Relaxed structures: Immm K2PtS2(001) on Fm-3m SnTe(100)

4 cells of K2PtS2(001) on 5 of SnTe(100), with [2-10] along [01-3]; the film is strained by +0.4% and −1.9% in the plane and +0.3% along its normal. The learned potential PET-MAD placed the film on the substrate, for up to three pairs of terminations. DFT then relaxed up to 6 Å on each side of the interface, with the rest of the substrate held and the rest of the film rigid, and the same atoms of each slab alone.

The interface (40 K, 20 Pt, 40 S, 35 Sn and 35 Te atoms), relaxed in r2SCAN+rVV10:
170
Lattice="4.4811 8.9622 0 -8.9622 4.4811 0 0 0 57.6" pbc="T T F"
Te -2.251 2.232 6.902
Te -6.732 6.713 6.902
Te -2.25 6.714 6.902
Te 2.231 6.714 6.902
Te -2.251 11.195 6.902
Sn 0 0.02 7.006
Sn -4.481 4.501 7.006
Sn 0 4.501 7.006
Sn -4.481 8.982 7.006
Sn 0 8.982 7.006
Sn -2.249 2.244 9.923
Sn -6.73 6.725 9.923
Sn -2.249 6.725 9.923
Sn 2.232 6.725 9.923
Sn -2.249 11.206 9.923
Te -4.497 4.472 9.989
Te -0.016 4.472 9.989
Te -4.497 8.953 9.989
Te -0.016 8.953 9.989
Te 4.465 8.953 9.989
Sn 0 0 13.223
Te -2.24 2.24 13.223
Sn -4.481 4.481 13.223
Sn 0 4.481 13.223
Te -6.722 6.722 13.223
Te -2.24 6.722 13.223
Te 2.24 6.722 13.223
Sn -4.481 8.962 13.223
Sn 0 8.962 13.223
Te -2.24 11.203 13.223
Te 0 0 16.391
Sn -2.24 2.24 16.391
Te -4.481 4.481 16.391
Te 0 4.481 16.391
Sn -6.722 6.722 16.391
Sn -2.24 6.722 16.391
Sn 2.24 6.722 16.391
Te -4.481 8.962 16.391
Te 0 8.962 16.391
Sn -2.24 11.203 16.391
Sn 0 0 19.56
Te -2.24 2.24 19.56
Sn -4.481 4.481 19.56
Sn 0 4.481 19.56
Te -6.722 6.722 19.56
Te -2.24 6.722 19.56
Te 2.24 6.722 19.56
Sn -4.481 8.962 19.56
Sn 0 8.962 19.56
Te -2.24 11.203 19.56
Te -4.468 4.489 22.794
Te -0.006 4.476 22.799
Sn -6.724 6.724 22.794
Sn -2.255 6.73 22.843
Sn 2.26 6.707 22.828
Te 0.001 8.962 22.752
Sn -2.266 11.223 22.808
Sn -2.234 2.235 22.853
Te -4.47 8.967 22.863
Te 4.478 8.962 22.868
Sn -0.073 8.982 25.667
Sn -0.174 4.45 25.775
Sn -4.443 4.537 25.774
Te -6.706 6.726 25.829
Te -2.234 6.726 25.943
Te 2.261 6.704 25.892
Sn -4.485 8.994 25.937
Sn 4.356 8.955 25.94
Te -2.259 11.226 25.869
Te -2.268 2.231 25.951
K 1.677 3.948 28.798
K -6.35 4.973 28.795
K 0.398 7.228 28.787
K -0.587 10.652 28.816
S 0.233 1.604 30.383
Pt -1.794 2.777 30.377
S -3.803 3.993 30.382
S -0.876 4.93 30.376
Pt -2.886 6.145 30.379
S 2.917 6.23 30.436
S -4.913 7.318 30.395
S -2.002 8.322 30.398
Pt 3.835 8.387 30.374
Pt -4.032 9.497 30.373
S 1.806 9.56 30.399
S -3.115 11.654 30.43
K 1.585 3.902 32.251
K -6.269 5.022 32.251
K 0.449 7.26 32.251
K -0.65 10.625 32.255
K -1.22 1.101 33.251
K -2.341 4.464 33.251
K -3.461 7.826 33.253
K -4.581 11.184 33.264
S -3.669 2.156 35.092
Pt -5.701 3.343 35.09
S 0.107 3.41 35.092
S -7.735 4.53 35.092
S -4.789 5.517 35.092
Pt 1.021 5.584 35.09
Pt -6.821 6.704 35.09
S -1.013 6.77 35.092
S 1.932 7.758 35.092
S -5.909 8.878 35.092
Pt -0.1 8.944 35.09
S -2.133 10.131 35.092
K -1.221 1.103 36.892
K -2.341 4.464 36.892
K -3.461 7.825 36.892
K -4.582 11.185 36.892
K 1.58 3.903 37.96
K -6.262 5.023 37.96
K 0.46 7.264 37.96
K -0.661 10.625 37.96
S 0.252 1.596 39.761
Pt -1.78 2.783 39.759
S -3.814 3.97 39.76
S -0.868 4.957 39.761
Pt -2.9 6.144 39.759
S 2.908 6.21 39.76
S -4.934 7.331 39.76
S -1.988 8.318 39.761
Pt 3.821 8.384 39.759
Pt -4.02 9.505 39.759
S 1.788 9.571 39.76
S -3.109 11.679 39.761
K 1.58 3.904 41.56
K -6.262 5.024 41.56
K 0.46 7.264 41.56
K -0.661 10.625 41.56
K -1.221 1.102 42.628
K -2.341 4.463 42.628
K -3.461 7.824 42.628
K -4.582 11.185 42.628
S -3.669 2.156 44.429
Pt -5.701 3.343 44.427
S 0.107 3.41 44.429
S -7.735 4.53 44.429
S -4.789 5.517 44.429
Pt 1.021 5.584 44.427
Pt -6.821 6.704 44.427
S -1.013 6.77 44.429
S 1.932 7.758 44.429
S -5.909 8.878 44.429
Pt -0.1 8.944 44.427
S -2.133 10.131 44.429
K -1.22 1.103 46.257
K -2.341 4.464 46.257
K -3.461 7.825 46.257
K -4.581 11.185 46.257
K 1.573 3.904 47.246
K -6.269 5.024 47.246
K 0.453 7.265 47.246
K -0.668 10.626 47.246
S 0.245 1.597 49.142
Pt -1.783 2.787 49.143
S -3.812 3.978 49.133
S -0.875 4.958 49.142
Pt -2.903 6.148 49.143
S 2.91 6.218 49.133
S -4.932 7.339 49.133
S -1.995 8.319 49.142
Pt 3.818 8.389 49.143
Pt -4.024 9.509 49.143
S 1.79 9.579 49.133
S -3.116 11.68 49.142
K 1.583 3.913 50.68
K -6.258 5.033 50.68
K 0.463 7.274 50.68
K -0.657 10.634 50.68

The strained slab of Immm K2PtS2(001) alone (40 K, 20 Pt and 40 S atoms), relaxed in r2SCAN+rVV10:
100
Lattice="4.4811 8.9622 0 -8.9622 4.4811 0 0 0 35.84" pbc="T T F"
K 1.575 3.909 7.003
K -6.267 5.029 7.003
K 0.456 7.27 7.003
K -0.665 10.631 7.003
S 0.243 1.597 8.535
Pt -1.787 2.788 8.516
S -3.817 3.978 8.538
S -0.877 4.958 8.535
Pt -2.907 6.148 8.516
S 2.904 6.219 8.539
S -4.937 7.339 8.538
S -1.997 8.319 8.534
Pt 3.815 8.389 8.516
Pt -4.027 9.51 8.516
S 1.784 9.58 8.539
S -3.117 11.68 8.536
K 1.576 3.907 10.419
K -6.265 5.028 10.419
K 0.454 7.267 10.419
K -0.667 10.628 10.419
K -1.224 1.108 11.39
K -2.346 4.468 11.39
K -3.464 7.828 11.39
K -4.587 11.191 11.391
S -3.673 2.16 13.243
Pt -5.705 3.347 13.241
S 0.103 3.414 13.242
S -7.739 4.534 13.242
S -4.793 5.521 13.243
Pt 1.017 5.588 13.241
Pt -6.825 6.708 13.241
S -1.017 6.775 13.242
S 1.928 7.762 13.243
S -5.913 8.882 13.243
Pt -0.104 8.948 13.241
S -2.137 10.135 13.242
K -1.225 1.107 15.042
K -2.345 4.468 15.042
K -3.465 7.829 15.042
K -4.586 11.189 15.042
K 1.576 3.907 16.11
K -6.266 5.027 16.11
K 0.456 7.268 16.11
K -0.665 10.629 16.11
S 0.248 1.6 17.911
Pt -1.784 2.787 17.91
S -3.818 3.974 17.911
S -0.872 4.961 17.911
Pt -2.904 6.148 17.91
S 2.904 6.214 17.911
S -4.938 7.335 17.911
S -1.992 8.322 17.911
Pt 3.817 8.388 17.91
Pt -4.024 9.509 17.91
S 1.784 9.575 17.911
S -3.113 11.683 17.911
K 1.576 3.908 19.711
K -6.266 5.028 19.711
K 0.456 7.268 19.711
K -0.665 10.629 19.711
K -1.225 1.107 20.779
K -2.345 4.467 20.779
K -3.465 7.828 20.779
K -4.586 11.189 20.779
S -3.673 2.16 22.58
Pt -5.705 3.347 22.578
S 0.103 3.414 22.579
S -7.739 4.534 22.579
S -4.793 5.521 22.58
Pt 1.017 5.588 22.578
Pt -6.825 6.708 22.578
S -1.017 6.775 22.579
S 1.928 7.762 22.58
S -5.913 8.882 22.58
Pt -0.104 8.948 22.578
S -2.137 10.135 22.579
K -1.224 1.107 24.408
K -2.345 4.468 24.408
K -3.465 7.829 24.408
K -4.585 11.19 24.408
K 1.569 3.908 25.397
K -6.273 5.029 25.397
K 0.448 7.269 25.397
K -0.672 10.63 25.397
S 0.241 1.602 27.293
Pt -1.787 2.792 27.294
S -3.816 3.982 27.283
S -0.879 4.962 27.293
Pt -2.908 6.152 27.294
S 2.906 6.222 27.283
S -4.936 7.343 27.283
S -1.999 8.323 27.293
Pt 3.814 8.393 27.294
Pt -4.028 9.513 27.294
S 1.786 9.583 27.283
S -3.12 11.684 27.293
K 1.579 3.917 28.831
K -6.262 5.037 28.831
K 0.459 7.278 28.831
K -0.661 10.638 28.831
